Relaxed point defects in Zn3Ge3Ga4N10 (P1)

Each is one defect in a periodic cell, named by the atoms that it adds and removes. Nearby atoms may have rearranged, and its site needn't be the most stable one. Unless it was free, the lattice is the bulk crystal's, which may come from another functional.

Mg in place of one Ga atom (Ga31Ge24MgN80Zn24, charge -1), relaxed in r2SCAN:
160
Lattice="6.3973 -10.3756 -0.0025 -6.398 -10.3761 0.0025 1.5969 0 -13.6771" pbc="T T T"
N 3.317 -16.133 -12.823
Zn -3.178 -12.969 -12.754
Zn 3.22 -12.973 -12.758
N -3.081 -10.946 -12.818
N 3.316 -10.947 -12.823
Zn 3.218 -7.782 -12.754
N 3.316 -5.756 -12.823
Ge 0.024 -18.156 -12.748
N -0.069 -16.288 -12.713
Ge 0.033 -12.969 -12.743
N -0.065 -11.103 -12.711
N 6.331 -11.104 -12.713
Zn -3.181 -7.787 -12.749
Ge 0.035 -7.783 -12.744
N -0.064 -5.915 -12.71
Ge 0.035 -2.594 -12.743
N -1.487 -13.697 -11.95
N 4.912 -13.696 -11.954
N -1.482 -8.511 -11.958
N 4.905 -8.509 -11.952
Ge -1.564 -15.565 -11.879
Zn 1.62 -15.569 -11.867
Zn -4.779 -10.373 -11.864
Ge -1.563 -10.377 -11.875
Zn 1.619 -10.377 -11.869
Ge 4.834 -10.377 -11.882
Ge -1.563 -5.191 -11.877
Zn 1.619 -5.192 -11.868
N 1.528 -18.725 -11.805
N 1.543 -13.537 -11.784
N 1.544 -8.349 -11.781
N 1.545 -3.165 -11.783
N -1.628 -16.117 -10.09
Zn -1.615 -12.97 -10.052
Zn 4.783 -12.967 -10.056
N -1.624 -10.941 -10.09
N 4.77 -10.929 -10.093
Zn -1.63 -7.78 -10.052
Zn 4.785 -7.781 -10.054
N -1.626 -5.738 -10.091
Ge 1.578 -18.157 -10.013
N 1.58 -16.276 -9.976
Ge 1.565 -12.954 -10.003
N 1.575 -11.08 -9.969
Ge 1.564 -7.772 -9.998
N 1.58 -5.898 -9.967
Ge 1.564 -2.585 -10
N 1.573 -0.719 -9.971
N -3.301 -8.447 -9.221
N 0.053 -18.795 -9.11
Ga -0.009 -15.567 -9.127
Ga 3.17 -15.556 -9.125
N -3.3 -13.609 -9.133
N 0.057 -13.615 -9.106
N 3.098 -13.594 -9.148
Ga -3.231 -10.356 -9.144
Ga -0.023 -10.365 -9.124
Ga 3.171 -10.372 -9.138
Ga 6.383 -10.364 -9.128
N 0.056 -8.418 -9.103
N 3.1 -8.421 -9.139
Ga -0.02 -5.187 -9.122
Ga 3.173 -5.181 -9.138
N 0.056 -3.239 -9.104
Ga -0.001 -18.152 -7.275
N -0.032 -16.191 -7.277
N 3.199 -16.118 -7.313
Ga -0.007 -12.958 -7.285
Ga 3.172 -12.969 -7.292
Ga -3.224 -12.943 -7.289
N -3.2 -10.997 -7.307
N -0.026 -11.012 -7.281
N 3.196 -11.009 -7.313
N 6.362 -11.008 -7.284
Mg -3.214 -7.784 -7.292
Ga -0.008 -7.776 -7.268
Ga 3.176 -7.766 -7.294
N -0.026 -5.815 -7.275
N 3.198 -5.814 -7.312
Ga -0.007 -2.578 -7.284
Ga -1.622 -15.553 -6.374
Ga 1.608 -15.553 -6.408
N -1.612 -13.599 -6.397
N 1.569 -13.59 -6.357
N 4.796 -13.586 -6.393
Ga 1.591 -10.361 -6.403
Ga 4.772 -10.362 -6.378
Ga -4.815 -10.342 -6.392
Ga -1.615 -10.349 -6.364
N 1.596 -8.411 -6.364
N 4.775 -8.41 -6.401
Ga -1.638 -5.175 -6.379
Ga 1.59 -5.172 -6.403
N 1.579 -3.221 -6.363
N 1.508 -18.809 -6.324
N -1.532 -8.437 -6.347
N 1.658 -16.203 -4.571
Ga 4.776 -12.962 -4.552
N -4.736 -11.025 -4.568
N 1.66 -11.012 -4.574
Ga -1.614 -7.785 -4.557
Ga 4.777 -7.782 -4.554
N 1.661 -5.829 -4.577
Ga 1.585 -18.159 -4.544
N -1.694 -16.205 -4.532
Ga -1.624 -12.969 -4.549
Ga 1.592 -12.961 -4.534
N -1.695 -11.027 -4.523
N 4.704 -11.011 -4.532
Ga 1.591 -7.779 -4.536
N -1.691 -5.826 -4.528
Ga 1.594 -2.588 -4.534
Ge 3.169 -15.556 -3.678
N -3.205 -13.686 -3.701
N 3.194 -13.679 -3.705
Ge -3.229 -10.364 -3.672
Ge 3.168 -10.362 -3.674
N -3.204 -8.493 -3.696
N 3.192 -8.491 -3.702
Ge 3.169 -5.181 -3.675
N -0.035 -18.711 -3.573
Zn -0.006 -15.565 -3.621
N -0.027 -13.525 -3.585
Zn -0.014 -10.37 -3.621
Zn 6.393 -10.369 -3.624
N -0.018 -8.335 -3.572
Zn -0.011 -5.188 -3.622
N -0.026 -3.148 -3.585
N -3.254 -10.945 -1.888
N 3.144 -10.945 -1.893
N -3.253 -5.756 -1.89
N 3.144 -5.757 -1.893
Ge 0.032 -18.159 -1.79
Zn -3.171 -12.972 -1.804
Ge 0.037 -12.971 -1.795
Zn 3.227 -12.974 -1.807
Zn -3.171 -7.786 -1.805
Ge 0.042 -7.782 -1.79
Zn 3.224 -7.785 -1.807
Ge 0.038 -2.595 -1.796
N 0.115 -16.289 -1.72
N 0.116 -11.102 -1.723
N 0.118 -5.912 -1.722
N 0.116 -0.726 -1.723
N 1.537 -13.696 -0.969
N -4.862 -8.507 -0.964
N 1.541 -8.508 -0.961
N 1.539 -3.318 -0.968
Zn -1.576 -15.564 -0.918
Ge 1.637 -15.564 -0.93
N -1.478 -13.539 -0.851
Ge -4.762 -10.373 -0.926
Zn -1.577 -10.377 -0.918
Ge 1.636 -10.375 -0.93
Zn 4.822 -10.377 -0.92
N -1.474 -8.352 -0.85
N 4.912 -8.352 -0.855
Zn -1.576 -5.191 -0.918
Ge 1.636 -5.185 -0.93
N -1.476 -3.165 -0.851

Mg in place of one Ga atom (Ga31Ge24MgN80Zn24, charge +1), loosely relaxed in r2SCAN:
160
Lattice="6.3973 -10.3756 -0.0025 -6.398 -10.3761 0.0025 1.5969 0 -13.6771" pbc="T T T"
N 3.313 -16.135 -12.83
Zn -3.177 -12.962 -12.775
Zn 3.221 -12.964 -12.763
N -3.075 -10.932 -12.85
N 3.32 -10.94 -12.82
Zn 3.227 -7.773 -12.774
N 3.317 -5.75 -12.823
Ge 0.018 -18.147 -12.693
N -0.065 -16.281 -12.69
Ge 0.029 -12.962 -12.745
N -0.065 -11.093 -12.725
N 6.334 -11.101 -12.699
Zn -3.2 -7.782 -12.736
Ge 0.038 -7.776 -12.722
N -0.067 -5.912 -12.712
Ge 0.032 -2.591 -12.738
N 4.908 -13.695 -11.951
N -1.496 -8.502 -11.95
Ge -1.566 -15.554 -11.875
Zn 1.622 -15.558 -11.865
N -1.492 -13.687 -11.95
Zn -4.771 -10.383 -11.871
Ge -1.562 -10.374 -11.893
Zn 1.623 -10.38 -11.876
Ge 4.835 -10.378 -11.874
N 4.898 -8.504 -11.909
Ge -1.566 -5.187 -11.883
Zn 1.622 -5.181 -11.875
N 1.544 -13.534 -11.789
N 1.558 -8.351 -11.798
N 1.551 -3.156 -11.789
N 1.54 -18.726 -11.745
N -1.611 -16.123 -10.081
Zn -1.607 -12.963 -10.058
Zn 4.79 -12.967 -10.058
N -1.614 -10.926 -10.102
N 4.788 -10.926 -10.08
N -1.618 -5.745 -10.092
Ge 1.604 -18.137 -9.971
N 1.595 -16.271 -9.957
Ge 1.581 -12.958 -10.008
N 1.599 -11.087 -9.976
Zn -1.601 -7.782 -10.047
Ge 1.592 -7.766 -10.023
Zn 4.783 -7.776 -10.047
N 1.593 -5.895 -9.975
Ge 1.582 -2.585 -10.009
N 1.598 -0.71 -9.968
Ga 3.191 -15.556 -9.133
Ga -0.001 -15.541 -9.141
N -3.286 -13.619 -9.145
N 0.067 -13.609 -9.112
N 3.111 -13.609 -9.138
Ga -3.206 -10.389 -9.132
Ga 0.002 -10.372 -9.143
Ga 3.184 -10.371 -9.138
Ga 6.402 -10.395 -9.121
N -3.287 -8.433 -9.087
N 0.089 -8.426 -9.143
N 3.114 -8.42 -9.13
Ga -0.005 -5.173 -9.137
Ga 3.183 -5.186 -9.141
N 0.068 -3.223 -9.107
N 0.104 -18.811 -9.045
Ga -0.189 -18.065 -7.346
N -0.015 -16.184 -7.263
N 3.211 -16.207 -7.308
Ga -3.205 -12.988 -7.3
Ga 0.007 -12.956 -7.293
Ga 3.189 -12.946 -7.298
N -3.158 -11.05 -7.322
N 0.002 -11.016 -7.303
N 3.222 -10.997 -7.313
N 6.407 -10.976 -7.26
Ga -3.093 -7.779 -7.259
Ga 0.072 -7.761 -7.34
Ga 3.165 -7.769 -7.289
N -0.015 -5.814 -7.294
N 3.212 -5.825 -7.312
Ga 0.012 -2.581 -7.283
N -1.46 -8.43 -6.476
Ga 1.624 -15.522 -6.392
N -1.589 -13.616 -6.404
N 1.593 -13.577 -6.383
N 4.803 -13.591 -6.402
Ga -4.739 -10.451 -6.357
Ga -1.581 -10.373 -6.402
Ga 1.605 -10.374 -6.402
Ga 4.788 -10.382 -6.356
N 1.605 -8.42 -6.364
N 4.789 -8.419 -6.355
Ga -1.605 -5.168 -6.381
Ga 1.597 -5.188 -6.405
N 1.59 -3.247 -6.377
Ga -1.633 -15.549 -6.346
N -4.209 -8.616 -5.868
Ga -1.65 -7.779 -4.67
N 1.611 -16.028 -4.568
Ga -1.633 -12.981 -4.559
N -4.819 -11.137 -4.571
N -1.704 -11.043 -4.571
N 1.633 -11.021 -4.579
N 1.633 -5.835 -4.575
N -1.719 -16.214 -4.523
Ga 1.584 -12.975 -4.537
Ga 4.767 -12.958 -4.547
N 4.673 -11.017 -4.532
N -3.428 -8.648 -4.494
Ga 1.525 -7.783 -4.537
Ga 4.683 -7.787 -4.489
N -1.727 -5.839 -4.546
Ga 1.558 -2.671 -4.532
Mg 1.309 -17.95 -4.386
Ge -3.295 -10.436 -3.805
Ge 3.143 -15.521 -3.694
N -3.214 -13.699 -3.709
N 3.197 -13.653 -3.694
Ge 3.134 -10.374 -3.669
N 3.097 -8.502 -3.688
Ge 3.145 -5.191 -3.664
Zn -0.059 -15.508 -3.599
N -0.046 -13.493 -3.581
Zn -0.041 -10.386 -3.626
Zn 6.353 -10.375 -3.616
N -0.127 -8.339 -3.595
Zn -0.047 -5.205 -3.619
N -0.058 -3.18 -3.577
N -0.224 -18.766 -3.477
N -3.262 -10.849 -1.973
N 3.131 -10.939 -1.886
N 3.133 -5.765 -1.886
N -3.277 -5.748 -1.906
Ge -0.062 -18.158 -1.755
Ge 0.019 -12.954 -1.795
Zn 3.218 -12.962 -1.8
Zn -3.178 -12.941 -1.834
Ge 0.002 -7.776 -1.805
Zn 3.196 -7.793 -1.79
Ge 0.023 -2.601 -1.796
N 0.082 -16.286 -1.718
N 0.104 -11.089 -1.725
N 0.102 -5.912 -1.723
N 0.098 -0.734 -1.722
Zn -3.221 -7.681 -1.552
N 1.52 -13.687 -0.973
Ge -4.779 -10.368 -0.962
N -4.9 -8.496 -0.991
N 1.495 -8.506 -0.974
N 1.541 -3.309 -0.987
Zn -1.603 -15.549 -0.901
Ge 1.599 -15.548 -0.933
N -1.502 -13.52 -0.857
Zn -1.59 -10.377 -0.937
Ge 1.623 -10.37 -0.928
Zn 4.807 -10.383 -0.909
N -1.511 -8.346 -0.851
Zn -1.582 -5.172 -0.917
Ge 1.629 -5.181 -0.933
N 4.865 -8.359 -0.78
N -1.488 -3.162 -0.844
